Relaxed structures from a DFT study of perovskite SrTiO3; (110) film at 0% biaxial strain

They can include metastable forms, forms that only their symmetry keeps from distorting, and reference structures, such as a clean host or a free molecule. Many lattices were held, and may come from another functional. Learned potentials proposed many of the starting structures, and made any amorphous part.

A crystal, started in the perovskite structure (12 O, 4 Sr and 4 Ti atoms), loosely relaxed in PBEsol while clamped as a (110) film:
20
Lattice="3.8882 0.0052 -3.8951 3.8882 0.0052 3.8904 0.0091 -7.7959 0.0048" pbc="T T T"
Sr 3.866 -3.87 -3.865
O 3.903 -1.862 -2.104
O 5.751 -3.905 -2.021
Ti 5.804 -5.807 -1.911
O 2.062 -3.91 -1.904
Ti 1.911 -1.915 -1.911
Ti 5.798 -1.908 -1.916
O 3.908 -5.957 -1.824
Sr 3.871 -7.768 0.03
Sr 7.758 -7.76 0.024
O 1.826 -5.917 -0.013
O 5.993 -5.797 -0.015
Sr 3.865 -3.868 0.024
O 5.709 -2.013 -0.017
O 2.1 -1.905 -0.015
O 3.908 -5.76 1.791
O 5.746 -0.007 1.869
Ti 5.803 -5.806 1.979
O 2.058 -0.012 1.986
O 3.903 -2.059 2.066

A crystal, started in the perovskite structure (12 O, 4 Sr and 4 Ti atoms), relaxed in PBEsol while clamped as a (110) film:
20
Lattice="3.8917 -0.0005 -3.8971 3.8917 -0.0005 3.8884 0.0021 -7.7844 0.0087" pbc="T T T"
Ti 5.777 -5.879 -1.961
O 2.044 -3.882 -2.01
Ti 5.775 -1.987 -1.966
O 3.879 -1.826 -2.016
O 1.828 -7.774 -1.805
O 3.88 -5.935 -1.807
O 5.719 -3.882 -1.814
O 5.93 -5.927 0.033
O 1.834 -5.726 0.037
Sr 3.838 -3.924 -0.007
Sr 7.73 -3.925 -0.012
O 2.037 -2.035 0.033
O 5.724 -1.835 0.029
Sr 3.837 -0.032 -0.012
Sr 7.729 -0.032 -0.016
O 2.045 -7.774 1.887
Ti 5.776 -5.879 1.931
O 3.88 -5.718 1.881
Ti 5.776 -1.987 1.927
O 3.879 -2.043 2.081

A crystal, started in the perovskite structure (12 O, 4 Sr and 4 Ti atoms), relaxed in r2SCAN+rVV10 while clamped as a (110) film:
20
Lattice="3.8965 0 -3.9 3.8965 0 3.8947 0.0016 -7.7946 0.0053" pbc="T T T"
Ti 5.794 -5.876 -1.954
O 2.008 -3.892 -1.993
Ti 5.793 -1.979 -1.956
O 3.878 -1.866 -1.999
O 5.75 -3.892 -1.85
O 1.854 -7.79 -1.845
O 3.879 -5.918 -1.843
O 5.904 -5.914 0.027
O 1.854 -5.768 0.03
Sr 3.853 -3.919 0.002
Sr 7.749 -3.919 0
O 2.006 -2.016 0.027
O 5.75 -1.871 0.025
Sr 3.852 -0.022 0
Sr 7.748 -0.022 -0.003
O 2.008 -7.789 1.907
Ti 5.794 -5.876 1.944
O 3.879 -5.764 1.901
Ti 5.793 -1.979 1.941
O 3.878 -2.021 2.051

A crystal, started in the perovskite structure (12 O, 4 Sr and 4 Ti atoms), relaxed in LDA while clamped as a (110) film:
20
Lattice="3.8411 0.0163 -3.8524 3.8411 0.0163 3.8547 0.025 -7.7397 -0.0023" pbc="T T T"
O 3.817 -1.936 -2.117
Ti 5.75 -5.788 -1.907
O 5.755 -3.853 -1.917
Ti 5.737 -1.918 -1.906
O 5.721 0.017 -1.908
O 3.83 -5.785 -1.71
O 1.706 -5.809 0.012
O 5.953 -5.783 0.014
Sr 3.823 -3.862 0.019
Sr 7.664 -3.844 0.019
O 2.1 -1.929 0.014
O 5.535 -1.923 0.015
Sr 3.811 0.01 0.019
Sr 7.652 0.024 0.021
O 3.83 -5.806 1.735
Ti 5.749 -5.788 1.947
O 5.733 -3.853 1.945
Ti 5.738 -1.918 1.948
O 5.743 0.017 1.937
O 3.817 -1.915 2.145
